Relaxed structures: V9W

Films of V9W were cut with (010) or (100) faces. Each has the bulk's composition, and bare surfaces. Indices refer to the conventional cell of the ordered crystal (P21/m). On the cubic axes of the simpler crystal in which V and W aren't told apart, (010) is of the type {110} and (100) is of the type {411}. The in-plane lattice was held at the bulk's, and all atoms relaxed.

The (100) surface of V9W (P21/m), 14.0 Å film, relaxed in r2SCAN:
40
Lattice="4.2356 0 0 0 9.024 0 0 0 26.3016" pbc="T T F"
W 1.059 2.056 6.697
V 3.177 6.576 6.753
V 3.177 0.256 7.286
V 1.059 4.741 7.269
V 3.177 2.796 7.86
V 1.059 7.294 7.906
V 1.059 0.839 8.645
V 3.177 5.372 8.575
V 1.059 3.406 9.214
V 3.177 7.891 9.206
V 3.177 1.409 9.98
V 1.059 5.915 9.983
V 3.177 4 10.635
V 1.059 8.423 10.683
V 1.059 2.002 11.362
V 3.177 6.513 11.399
V 1.059 4.569 12.05
V 3.177 8.977 12.08
W 3.177 2.537 12.792
V 1.059 6.981 12.82
W 1.059 0.472 13.509
V 3.177 5.052 13.481
V 1.059 3.056 14.222
V 3.177 7.464 14.251
V 3.177 1.007 14.939
V 1.059 5.52 14.903
V 3.177 3.61 15.618
V 1.059 8.033 15.667
V 1.059 1.6 16.322
V 3.177 6.118 16.318
V 1.059 4.142 17.096
V 3.177 8.628 17.087
V 3.177 2.17 17.657
V 1.059 6.662 17.726
V 1.059 0.214 18.441
V 3.177 4.739 18.396
V 1.059 2.753 19.016
V 3.177 7.292 19.032
V 1.059 5.457 19.549
W 3.177 0.953 19.605

The (100) surface of V9W (P21/m), 14.0 Å film, relaxed in PBEsol:
40
Lattice="4.2025 0 0 0 8.9687 0 0 0 26.3016" pbc="T T F"
W 1.051 2.089 6.737
V 3.152 6.581 6.795
V 3.152 0.29 7.314
V 1.051 4.754 7.316
V 3.152 2.818 7.899
V 1.051 7.291 7.937
V 3.152 5.373 8.618
V 1.051 0.862 8.678
V 1.051 3.41 9.249
V 3.152 7.874 9.238
V 3.152 1.428 10.001
V 1.051 5.91 10.01
V 3.152 3.993 10.66
V 1.051 8.396 10.697
V 1.051 2.003 11.373
V 3.152 6.488 11.411
V 1.051 4.538 12.069
V 3.152 8.924 12.079
W 3.152 2.521 12.798
V 1.051 6.937 12.814
W 1.051 0.469 13.503
V 3.152 5.022 13.488
V 1.051 3.035 14.222
V 3.152 7.421 14.232
V 3.152 0.988 14.928
V 1.051 5.472 14.89
V 3.152 3.564 15.605
V 1.051 7.966 15.642
V 1.051 1.563 16.301
V 3.152 6.049 16.292
V 1.051 4.086 17.064
V 3.152 8.549 17.052
V 3.152 2.128 17.623
V 1.051 6.586 17.683
V 1.051 0.173 18.403
V 3.152 4.668 18.365
V 1.051 2.701 18.988
V 3.152 7.205 18.986
V 1.051 5.378 19.507
W 3.152 0.902 19.565
